Relaxed structures from a DFT study of Mg on Zn's site in InGaZnO4 (P2/m)

They can include metastable forms and reference structures, such as a clean host or a free molecule. Learned potentials proposed many of the starting structures, and made any amorphous part.

A periodic cell (Ga24In24MgO96Zn23), relaxed in HSE06:
168
Lattice="-9.4983 3.2922 -8.6329 -2.0037 -9.8765 8.6329 -7.7547 6.5843 8.6329" pbc="T T T"
O -11.449 4.937 -5.444
O -8.601 3.292 -5.325
In -10.5 0 -4.308
In -7.625 1.646 -4.319
In -10.5 3.291 -4.322
O -6.652 0 -3.315
O -12.398 3.287 -3.319
O -9.552 -1.648 -3.192
O -9.552 1.646 -3.193
Zn -12.443 0.001 -1.324
Zn -6.696 0.002 -1.326
Zn -12.439 3.289 -1.328
Zn -6.694 3.292 -1.323
Zn -12.439 6.582 -1.323
Ga -9.553 -1.646 -1.243
Ga -9.552 1.646 -1.244
Ga -3.805 1.649 -1.244
Ga -9.551 4.935 -1.245
Ga -15.297 8.226 -1.242
O -10.463 -3.292 -1.044
O -10.463 0.001 -1.048
O -4.718 0.005 -1.04
O -10.462 3.291 -1.046
O -7.712 -1.645 -0.929
O -13.461 1.647 -0.93
O -7.712 1.647 -0.931
O -13.455 4.935 -0.927
O -9.544 -4.937 0.93
O -9.545 -1.643 0.93
O -3.794 -1.645 0.93
O -9.544 1.646 0.932
O -3.794 1.649 0.931
O -15.29 4.937 0.93
O -9.543 4.934 0.933
O -15.292 8.229 0.931
O -12.542 -3.291 1.044
O -6.794 -3.291 1.043
O -12.541 0 1.045
O -6.796 0.003 1.05
O -1.041 0.002 1.039
O -12.538 3.29 1.049
O -6.794 3.291 1.047
O -12.539 6.583 1.047
Ga -7.702 -4.938 1.245
Ga -13.453 -1.646 1.245
Ga -7.703 -1.645 1.246
Ga -1.952 -1.643 1.236
Ga -13.451 1.645 1.246
Ga -13.448 4.936 1.245
Zn -10.561 -6.584 1.319
Zn -10.563 -3.291 1.323
Zn -4.814 -3.292 1.318
Zn -10.562 0.002 1.332
Zn -4.814 0.003 1.321
Ga -7.704 1.648 1.255
Zn -10.56 3.291 1.336
Zn -16.305 6.583 1.326
O -7.702 -4.938 3.191
O -1.944 -1.656 3.178
O -13.453 -1.647 3.192
O -7.702 -1.646 3.192
O -13.454 1.645 3.192
O -7.706 1.651 3.203
O -13.453 4.937 3.191
O -7.705 4.933 3.203
O -13.452 8.23 3.191
O -10.605 -3.291 3.312
O -4.855 -3.292 3.309
O -10.602 0.005 3.32
O -4.855 -0.001 3.31
O -16.356 3.292 3.31
O -10.599 3.292 3.326
O -4.862 3.292 3.318
O -16.361 6.584 3.308
O -10.601 6.578 3.32
In -6.753 -6.584 4.317
In -9.629 -4.938 4.316
In -3.878 -4.937 4.31
In -12.504 -3.293 4.317
In -6.754 -3.292 4.317
In -15.381 -1.648 4.316
In -9.629 -1.646 4.317
In -3.878 -1.647 4.31
In -12.505 -0.001 4.317
In -6.753 -0.001 4.317
In -15.38 1.645 4.317
In -3.879 1.646 4.314
In -9.627 1.651 4.342
In -12.506 3.291 4.317
In -6.762 3.291 4.34
In -15.38 4.937 4.315
In -9.627 4.932 4.342
In -12.504 6.584 4.316
O -8.654 -6.585 5.319
O -2.9 -6.58 5.316
O -14.404 -3.295 5.32
O -8.653 -3.293 5.321
O -2.903 -3.292 5.318
O -14.405 -0.002 5.321
O -8.65 -0.006 5.326
O -14.406 3.292 5.321
O -5.806 -8.23 5.442
O -11.556 -4.941 5.44
O -5.804 -4.938 5.441
O -11.557 -1.648 5.444
O -5.804 -1.647 5.441
O -17.308 1.647 5.442
O -11.565 1.644 5.445
O -5.801 1.641 5.445
O -8.656 3.292 5.369
O -11.566 4.939 5.445
Zn -2.944 -6.581 7.306
Zn -8.696 -3.297 7.309
Zn -14.447 -0.001 7.309
Zn -8.7 -0.005 7.314
Zn -14.447 3.292 7.31
Zn -8.7 6.588 7.313
Ga -5.806 -4.938 7.388
Ga -11.557 -1.65 7.39
Ga -5.805 -1.645 7.388
Ga -17.308 1.645 7.388
Ga -11.56 1.64 7.39
Ga -5.798 1.648 7.391
Mg -8.693 3.292 7.374
Ga -11.561 4.944 7.39
O -6.718 -6.582 7.588
O -12.465 -3.296 7.59
O -6.716 -3.292 7.59
O -18.217 -0.003 7.593
O -12.469 -0.005 7.594
O -6.714 0.002 7.592
O -12.467 3.292 7.594
O -6.711 3.291 7.583
O -3.966 -8.224 7.703
O -9.715 -4.94 7.703
O -3.964 -4.937 7.703
O -9.716 -1.653 7.708
O -15.46 -1.649 7.707
O -15.466 1.645 7.703
O -9.721 1.641 7.69
O -9.722 4.942 7.689
O -5.796 -4.94 9.564
O -11.548 -1.65 9.566
O -5.795 -1.648 9.563
O -11.548 1.645 9.564
O -8.79 3.292 9.606
O -8.797 -3.298 9.683
O -14.547 0.001 9.678
O -8.795 -0.002 9.674
Ga -3.955 -8.227 9.875
Ga -9.707 -4.942 9.888
Ga -9.706 -1.65 9.877
Ga -15.452 -1.647 9.878
Ga -9.706 1.642 9.869
Zn -6.818 -6.583 9.963
Zn -12.563 -3.297 9.965
Zn -6.815 -3.293 9.956
Zn -12.567 -0.003 9.954
Zn -6.813 -0.002 9.954
O -9.705 -1.645 11.823
O -9.698 1.656 11.812
O -6.858 -3.292 11.946
O -12.608 -0.001 11.944
In -11.632 -1.647 12.949
In -8.756 0.001 12.945
In -8.757 -3.292 12.95
O -10.654 -3.286 13.958
O -7.806 -4.936 14.079

A periodic cell (Ga24In24MgO96Zn23), relaxed in DD-r2SCAN (24.7% exact exchange):
168
Lattice="-9.4467 3.2725 -8.5453 -1.9887 -9.8174 8.5453 -7.7065 6.545 8.5453" pbc="T T T"
O -11.384 4.908 -5.391
O -8.553 3.272 -5.273
In -10.441 0 -4.264
In -7.583 1.637 -4.275
In -10.441 3.271 -4.278
O -6.615 0 -3.278
O -12.328 3.268 -3.281
O -9.499 -1.638 -3.156
O -9.499 1.637 -3.157
Zn -12.37 0.001 -1.302
Zn -6.656 0.002 -1.304
Zn -12.366 3.27 -1.305
Zn -6.654 3.272 -1.301
Zn -12.366 6.543 -1.301
Ga -9.5 -1.636 -1.224
Ga -9.499 1.637 -1.224
Ga -3.785 1.639 -1.225
Ga -9.499 4.906 -1.226
Ga -15.211 8.178 -1.223
O -10.403 -3.272 -1.029
O -10.403 0.001 -1.033
O -4.69 0.004 -1.026
O -10.402 3.271 -1.03
O -7.669 -1.635 -0.92
O -13.385 1.637 -0.92
O -7.669 1.637 -0.921
O -13.379 4.905 -0.918
O -9.487 -4.907 0.921
O -9.488 -1.634 0.922
O -3.77 -1.635 0.922
O -9.487 1.636 0.923
O -3.77 1.639 0.923
O -15.2 4.908 0.922
O -9.486 4.905 0.924
O -15.201 8.181 0.923
O -12.469 -3.271 1.03
O -6.754 -3.271 1.029
O -12.468 0 1.031
O -6.756 0.003 1.035
O -1.035 0.002 1.026
O -12.465 3.27 1.035
O -6.754 3.272 1.033
O -12.466 6.544 1.033
Ga -7.655 -4.908 1.227
Ga -13.372 -1.636 1.226
Ga -7.656 -1.635 1.227
Ga -1.938 -1.633 1.218
Ga -13.371 1.636 1.227
Ga -7.657 1.638 1.236
Ga -13.368 4.907 1.227
Zn -10.501 -6.544 1.298
Zn -10.503 -3.271 1.302
Zn -4.787 -3.272 1.298
Zn -10.502 0.002 1.31
Zn -4.787 0.003 1.299
Zn -10.5 3.271 1.313
Zn -16.212 6.544 1.305
O -1.931 -1.645 3.145
O -7.655 -4.908 3.156
O -13.373 -1.637 3.156
O -7.656 -1.636 3.157
O -13.374 1.636 3.156
O -7.659 1.641 3.167
O -13.374 4.908 3.156
O -7.659 4.904 3.167
O -13.372 8.181 3.156
O -10.542 -3.272 3.275
O -4.826 -3.272 3.272
O -10.539 0.005 3.282
O -4.825 -0.001 3.273
O -16.26 3.272 3.273
O -10.537 3.272 3.287
O -4.832 3.272 3.281
O -16.265 6.545 3.272
O -10.539 6.539 3.282
In -6.713 -6.544 4.274
In -9.572 -4.909 4.273
In -3.853 -4.907 4.267
In -12.43 -3.273 4.274
In -6.713 -3.272 4.273
In -15.29 -1.638 4.272
In -9.572 -1.636 4.274
In -3.853 -1.637 4.267
In -12.431 -0.001 4.273
In -6.712 0 4.273
In -15.29 1.635 4.274
In -9.57 1.641 4.297
In -3.855 1.636 4.271
In -12.432 3.272 4.273
In -6.721 3.272 4.295
In -15.289 4.908 4.271
In -9.57 4.904 4.297
In -12.43 6.545 4.272
O -8.601 -6.545 5.27
O -2.881 -6.54 5.266
O -14.318 -3.275 5.27
O -8.601 -3.273 5.271
O -2.885 -3.272 5.269
O -14.319 -0.002 5.271
O -8.598 -0.005 5.275
O -14.321 3.272 5.271
O -8.603 3.272 5.316
O -5.771 -8.181 5.39
O -11.488 -4.911 5.388
O -5.769 -4.908 5.389
O -11.488 -1.637 5.392
O -5.768 -1.637 5.389
O -17.207 1.637 5.389
O -11.497 1.634 5.392
O -5.766 1.632 5.393
O -11.497 4.91 5.392
Zn -2.923 -6.542 7.24
Zn -8.641 -3.277 7.244
Zn -14.359 0 7.243
Zn -8.644 -0.005 7.248
Zn -14.359 3.273 7.244
Zn -8.645 6.549 7.247
Ga -5.771 -4.908 7.319
Ga -11.489 -1.64 7.321
Ga -5.77 -1.635 7.319
Ga -17.207 1.635 7.319
Ga -11.491 1.631 7.321
Ga -5.764 1.638 7.322
Mg -8.639 3.272 7.302
Ga -11.492 4.914 7.321
O -6.675 -6.543 7.516
O -12.39 -3.276 7.517
O -6.674 -3.272 7.517
O -18.108 -0.003 7.519
O -12.394 -0.005 7.521
O -6.672 0.002 7.519
O -12.392 3.272 7.52
O -6.669 3.271 7.511
O -3.941 -8.175 7.624
O -9.657 -4.91 7.625
O -3.94 -4.907 7.624
O -15.369 -1.638 7.628
O -9.658 -1.642 7.629
O -15.375 1.636 7.624
O -9.663 1.632 7.612
O -9.664 4.913 7.611
O -5.757 -4.91 9.468
O -11.476 -1.64 9.47
O -5.756 -1.638 9.467
O -11.475 1.636 9.469
O -8.736 3.273 9.511
O -8.742 -3.277 9.581
O -14.459 0.001 9.576
O -8.74 -0.002 9.572
Ga -3.927 -8.178 9.77
Ga -9.645 -4.912 9.781
Zn -6.773 -3.273 9.847
Ga -15.358 -1.637 9.772
Ga -9.644 -1.64 9.771
Zn -12.492 -0.002 9.846
Zn -6.771 -0.001 9.845
Ga -9.644 1.633 9.764
Zn -6.776 -6.544 9.853
Zn -12.489 -3.277 9.855
O -9.643 -1.635 11.7
O -9.637 1.646 11.691
O -6.814 -3.272 11.821
O -12.531 0 11.82
In -8.701 -3.272 12.818
In -11.56 -1.637 12.818
In -8.701 0.001 12.814
O -10.587 -3.267 13.819
O -7.756 -4.906 13.939

A periodic cell (Ga24In24MgO96Zn23), relaxed in r2SCAN:
168
Lattice="-9.5138 3.2959 -8.5977 -2.0024 -9.8877 8.5977 -7.7605 6.5918 8.5977" pbc="T T T"
O -11.465 4.943 -5.427
O -8.613 3.295 -5.313
In -10.515 0 -4.289
In -7.636 1.648 -4.3
In -10.515 3.295 -4.304
O -6.662 0 -3.29
O -12.415 3.292 -3.294
O -9.565 -1.65 -3.172
O -9.565 1.649 -3.173
Zn -12.458 0.001 -1.306
Zn -6.704 0.002 -1.308
Zn -12.454 3.293 -1.311
Zn -6.701 3.295 -1.306
Zn -12.453 6.59 -1.306
Ga -9.569 -1.648 -1.228
Ga -9.568 1.648 -1.228
Ga -3.813 1.651 -1.229
Ga -9.567 4.941 -1.229
Ga -15.318 8.236 -1.227
O -10.482 -3.296 -1.03
O -10.482 0.001 -1.034
O -4.729 0.005 -1.026
O -10.481 3.295 -1.031
O -7.72 -1.647 -0.923
O -13.477 1.649 -0.923
O -7.72 1.649 -0.924
O -13.47 4.941 -0.921
O -9.557 -4.943 0.924
O -9.558 -1.646 0.925
O -3.799 -1.646 0.925
O -9.557 1.648 0.926
O -3.799 1.651 0.926
O -15.31 4.944 0.925
O -9.556 4.94 0.927
O -15.311 8.239 0.926
O -12.552 -3.294 1.031
O -6.797 -3.295 1.03
O -12.551 0 1.032
O -6.798 0.003 1.036
O -1.036 0.002 1.027
O -12.548 3.294 1.036
O -6.796 3.295 1.033
O -12.549 6.59 1.034
Ga -7.708 -4.943 1.23
Ga -13.466 -1.647 1.23
Ga -7.709 -1.647 1.231
Ga -1.951 -1.644 1.223
Ga -13.465 1.648 1.23
Ga -7.71 1.649 1.239
Ga -13.461 4.942 1.231
Zn -10.575 -6.592 1.303
Zn -10.576 -3.295 1.307
Zn -4.82 -3.296 1.303
Zn -10.576 0.002 1.315
Zn -4.821 0.003 1.305
Zn -10.574 3.295 1.318
Zn -16.326 6.591 1.311
O -7.71 -4.943 3.173
O -1.945 -1.657 3.162
O -13.468 -1.649 3.173
O -7.71 -1.648 3.173
O -13.469 1.648 3.172
O -7.714 1.652 3.182
O -13.469 4.943 3.173
O -7.713 4.94 3.183
O -13.467 8.239 3.173
O -10.616 -3.295 3.289
O -4.859 -3.296 3.285
O -10.613 0.005 3.295
O -4.858 -0.001 3.286
O -16.374 3.296 3.286
O -10.612 3.296 3.3
O -4.866 3.296 3.294
O -16.38 6.591 3.286
O -10.612 6.586 3.295
In -6.76 -6.591 4.3
In -9.639 -4.944 4.299
In -3.881 -4.943 4.293
In -12.518 -3.297 4.3
In -6.76 -3.296 4.3
In -15.398 -1.649 4.298
In -9.639 -1.647 4.3
In -3.881 -1.649 4.293
In -12.518 -0.001 4.299
In -6.76 0 4.299
In -15.398 1.647 4.3
In -3.882 1.648 4.297
In -9.637 1.653 4.322
In -12.52 3.295 4.3
In -6.768 3.295 4.32
In -15.397 4.943 4.298
In -9.637 4.938 4.322
In -12.518 6.591 4.298
O -8.662 -6.592 5.309
O -2.902 -6.587 5.305
O -14.42 -3.298 5.309
O -8.662 -3.296 5.31
O -2.905 -3.296 5.308
O -14.421 -0.002 5.31
O -8.659 -0.005 5.314
O -14.422 3.296 5.31
O -5.81 -8.239 5.427
O -11.568 -4.946 5.425
O -5.809 -4.943 5.425
O -11.568 -1.649 5.428
O -5.808 -1.648 5.426
O -17.327 1.649 5.426
O -11.577 1.646 5.428
O -5.805 1.643 5.428
O -8.664 3.296 5.353
O -11.577 4.945 5.428
Zn -2.943 -6.588 7.288
Zn -8.702 -3.3 7.291
Zn -14.461 0 7.29
Zn -8.706 -0.005 7.295
Zn -14.46 3.296 7.292
Zn -8.707 6.597 7.294
Ga -5.813 -4.943 7.368
Ga -11.571 -1.652 7.37
Ga -5.812 -1.646 7.368
Ga -17.329 1.647 7.368
Ga -11.574 1.642 7.37
Ga -5.804 1.65 7.371
Mg -8.699 3.296 7.35
Ga -11.575 4.95 7.37
O -6.728 -6.589 7.567
O -12.482 -3.3 7.568
O -6.726 -3.295 7.569
O -18.241 -0.003 7.571
O -12.487 -0.005 7.573
O -6.725 0.003 7.57
O -12.484 3.296 7.572
O -6.719 3.295 7.559
O -3.966 -8.233 7.674
O -9.722 -4.945 7.674
O -3.964 -4.942 7.674
O -15.474 -1.65 7.677
O -9.723 -1.654 7.678
O -15.481 1.648 7.674
O -9.729 1.643 7.661
O -9.729 4.949 7.66
O -5.801 -4.945 9.523
O -11.56 -1.652 9.525
O -5.799 -1.649 9.522
O -11.559 1.647 9.524
O -8.798 -3.301 9.634
O -14.555 0.001 9.63
O -8.796 -0.002 9.626
O -8.792 3.296 9.563
Ga -3.953 -8.237 9.826
Ga -9.711 -4.947 9.837
Ga -9.71 -1.651 9.827
Ga -15.464 -1.649 9.828
Ga -9.711 1.644 9.821
Zn -6.823 -6.59 9.911
Zn -12.576 -3.301 9.912
Zn -6.82 -3.296 9.904
Zn -12.579 -0.003 9.903
Zn -6.818 -0.001 9.902
O -9.712 -1.647 11.769
O -9.706 1.658 11.76
O -6.861 -3.296 11.886
O -12.619 -0.001 11.886
In -8.762 -3.296 12.897
In -11.641 -1.648 12.896
In -8.761 0.001 12.893
O -10.661 -3.29 13.911
O -7.809 -4.941 14.027
